Relaxed point defects in Sc5TaN6 (C2/m)

Each is one defect in a periodic cell, named by the atoms that it adds and removes. Nearby atoms may have rearranged, and its site needn't be the most stable one. Unless it was free, the lattice is the bulk crystal's, which may come from another functional.

One interstitial F atom (FN36Sc30Ta6), relaxed in PBEsol with the lattice free:
73
Lattice="0.0028 9.4455 0.0067 6.3697 -4.7172 5.1472 3.6293 -0.0062 -10.2884" pbc="T T T"
N 4.569 1.534 -8.979
N 4.499 4.699 -8.966
N 4.56 7.902 -8.981
Ta 5.434 -0.031 -7.707
Sc 2.721 1.563 -7.69
Sc 5.462 3.136 -7.701
Sc 5.44 6.28 -7.72
N 6.11 -1.536 -6.549
N 3.668 -0.004 -6.459
N 6.424 4.702 -6.45
N 6.339 1.512 -6.45
N 3.628 3.183 -6.427
N 3.603 6.241 -6.446
F 8.179 -1.589 -5.77
Sc 7.212 0.039 -5.089
Sc 4.536 1.588 -5.131
Sc 1.823 3.123 -5.122
Sc 7.276 3.117 -5.133
Sc 4.542 4.707 -5.125
Sc 7.242 6.21 -5.106
Sc 1.827 6.306 -5.137
Sc 4.529 7.849 -5.135
Sc 1.82 9.432 -5.137
N 5.413 -0.001 -3.824
N 2.76 1.517 -3.823
N 8.201 1.519 -3.82
N 5.477 3.179 -3.818
N 2.696 4.715 -3.824
N 8.128 4.708 -3.822
N 5.494 6.235 -3.824
N 2.758 7.904 -3.821
N 8.219 -1.523 -3.569
Ta 3.646 -0.009 -2.568
Sc 0.93 1.552 -2.579
Sc 6.364 1.573 -2.551
Sc 3.651 3.139 -2.565
Sc 9.079 3.142 -2.567
Ta 0.918 4.737 -2.565
Sc 3.655 6.288 -2.566
Sc 0.938 7.859 -2.579
Sc 6.368 -1.586 -2.539
Ta 9.081 -0.022 -2.535
Ta 6.366 4.701 -2.545
N 7.25 -3.207 -1.292
N 4.532 -1.54 -1.307
N 1.894 -0.019 -1.32
N 7.328 0.003 -1.28
N 4.528 1.522 -1.308
N 1.801 3.183 -1.3
N 7.258 3.183 -1.309
N 4.605 4.711 -1.305
N 1.829 6.259 -1.317
Sc 5.478 -0.002 -0.006
Sc 2.745 1.568 -0.005
Sc 0.078 3.141 0.039
Sc 5.465 3.119 0
Sc 2.759 4.718 -0.004
Sc 0.018 6.31 -0.004
Sc 5.471 6.293 -0.003
Sc 2.738 7.85 -0.009
Sc 0.02 9.423 -0.008
N 6.393 -1.533 1.324
N 3.59 -0.018 1.32
N 6.414 1.534 1.307
N 3.675 3.176 1.315
N 6.331 4.698 1.307
N 3.68 6.249 1.324
Sc 4.558 -1.585 2.508
Sc 4.564 1.573 2.566
Ta 4.591 4.701 2.578
N 5.542 -3.396 3.734
N 5.647 0.179 3.749
N 5.445 3.176 3.823
